Relaxed surfaces of Mo5B4Hg (Pmmm)

Miller indices refer to the conventional cell with roughly a = 3.1 Å, b = 3.1 Å, c = 12.4 Å. A slab's termination, or an adsorbate's site, needn't be the most stable one. Unless it was free, the lattice is the bulk crystal's, which may come from another functional.

A (001) slab (4 B, 1 Hg and 5 Mo atoms), relaxed in r2SCAN with the first 5 atoms held:
10
Lattice="3.0535 0 0 0 3.1228 0 0 0 25.007" pbc="T T F"
Hg 1.527 0 6.101
Mo 0 1.561 8.183
B 1.527 0 8.892
B 0 0 9.856
Mo 1.527 1.561 10.644
Mo 0 0 12.316
Mo 1.527 1.561 13.995
B 0 0 14.797
B 1.527 0 15.826
Mo 0 1.561 16.387

A (001) slab with H added as an adsorbate (16 B, 1 H, 4 Hg and 20 Mo atoms), relaxed in r2SCAN with the first 20 atoms held:
41
Lattice="0 6.2457 0 -6.1069 -3.1228 0 0 0 25.007" pbc="T T F"
Hg -4.58 0 6.101
Hg -1.527 0 6.101
Hg -4.58 3.123 6.101
Hg -1.527 3.123 6.101
Mo -3.053 -1.561 8.183
Mo -3.053 1.561 8.183
Mo 0 1.561 8.183
Mo 0 4.684 8.183
B -4.58 0 8.892
B -1.527 0 8.892
B -4.58 3.123 8.892
B -1.527 3.123 8.892
B -3.053 0 9.856
B 0 0 9.856
B -3.053 3.123 9.856
B 0 3.123 9.856
Mo -4.58 -1.561 10.644
Mo -4.58 1.561 10.644
Mo -1.527 1.561 10.644
Mo -1.527 4.684 10.644
Mo -3.052 -0.001 12.321
Mo -0.002 0.001 12.321
Mo -3.052 3.124 12.321
Mo -0.002 3.122 12.321
Mo -4.58 -1.561 13.991
Mo -4.58 1.561 13.987
Mo -1.532 1.561 13.999
Mo -1.522 4.684 13.999
B -3.041 -0.011 14.802
B -0.012 0.011 14.802
B -3.041 3.134 14.802
B -0.012 3.112 14.802
B -4.58 0.024 15.761
B -4.58 3.099 15.761
B -1.527 0 15.858
B -1.527 3.123 15.858
Mo -6.052 -1.561 16.438
Mo -3.108 -1.561 16.438
Mo -6.099 1.561 16.378
Mo -3.062 1.561 16.378
H -4.58 -1.561 17.682

A (001) slab with OH added as an adsorbate (16 B, 1 H, 4 Hg, 20 Mo and 1 O atoms), relaxed in r2SCAN with the first 20 atoms held:
42
Lattice="0 6.2457 0 -6.1069 -3.1228 0 0 0 25.007" pbc="T T F"
Hg -4.58 0 6.101
Hg -1.527 0 6.101
Hg -4.58 3.123 6.101
Hg -1.527 3.123 6.101
Mo -3.053 -1.561 8.183
Mo -3.053 1.561 8.183
Mo 0 1.561 8.183
Mo 0 4.684 8.183
B -4.58 0 8.892
B -1.527 0 8.892
B -4.58 3.123 8.892
B -1.527 3.123 8.892
B -3.053 0 9.856
B 0 0 9.856
B -3.053 3.123 9.856
B 0 3.123 9.856
Mo -4.58 -1.561 10.644
Mo -4.58 1.561 10.644
Mo -1.527 1.561 10.644
Mo -1.527 4.684 10.644
Mo -6.105 -3.121 12.322
Mo -3.055 0.002 12.322
Mo -3.053 3.12 12.321
Mo 0 3.12 12.321
Mo -4.574 -1.561 13.994
Mo -4.586 1.562 13.994
Mo -1.527 1.561 13.998
Mo -1.527 4.685 13.987
B -6.093 -3.111 14.808
B -6.09 -0.012 14.805
B -3.068 0.012 14.808
B -3.07 3.111 14.805
B -4.58 0 15.85
B -1.527 -0.041 15.763
B -4.581 3.123 15.85
B -1.527 3.162 15.753
Mo -6.106 1.559 16.384
Mo -3.055 4.682 16.383
Mo -2.99 1.564 16.456
Mo -0.063 1.564 16.456
O -1.526 1.529 18.077
H -1.525 2.391 18.509

A (001) slab with OH added as an adsorbate (16 B, 1 H, 4 Hg, 20 Mo and 1 O atoms), relaxed in r2SCAN with the first 20 atoms held:
42
Lattice="0 6.2457 0 -6.1069 -3.1228 0 0 0 25.007" pbc="T T F"
Hg -4.58 0 6.101
Hg -1.527 0 6.101
Hg -4.58 3.123 6.101
Hg -1.527 3.123 6.101
Mo -3.053 -1.561 8.183
Mo -3.053 1.561 8.183
Mo 0 1.561 8.183
Mo 0 4.684 8.183
B -4.58 0 8.892
B -1.527 0 8.892
B -4.58 3.123 8.892
B -1.527 3.123 8.892
B -3.053 0 9.856
B 0 0 9.856
B -3.053 3.123 9.856
B 0 3.123 9.856
Mo -4.58 -1.561 10.644
Mo -4.58 1.561 10.644
Mo -1.527 1.561 10.644
Mo -1.527 4.684 10.644
Mo -3.053 0.001 12.323
Mo 0 0.001 12.319
Mo -3.054 3.124 12.323
Mo 0 3.121 12.32
Mo -4.583 -1.561 13.996
Mo -4.593 1.56 14.004
Mo -1.525 1.562 13.994
Mo -1.514 4.684 14.004
B -3.054 0 14.792
B 0 0.02 14.803
B -3.052 3.123 14.791
B 0 3.101 14.813
B -4.593 -0.017 15.815
B -1.512 0.021 15.809
B -4.594 3.143 15.806
B -1.512 3.104 15.813
Mo -6.106 1.563 16.385
Mo -3.074 1.562 16.383
Mo -3.033 4.685 16.383
Mo -6.105 -1.557 16.529
O -6.078 -1.61 18.467
H -5.995 -0.817 19.004
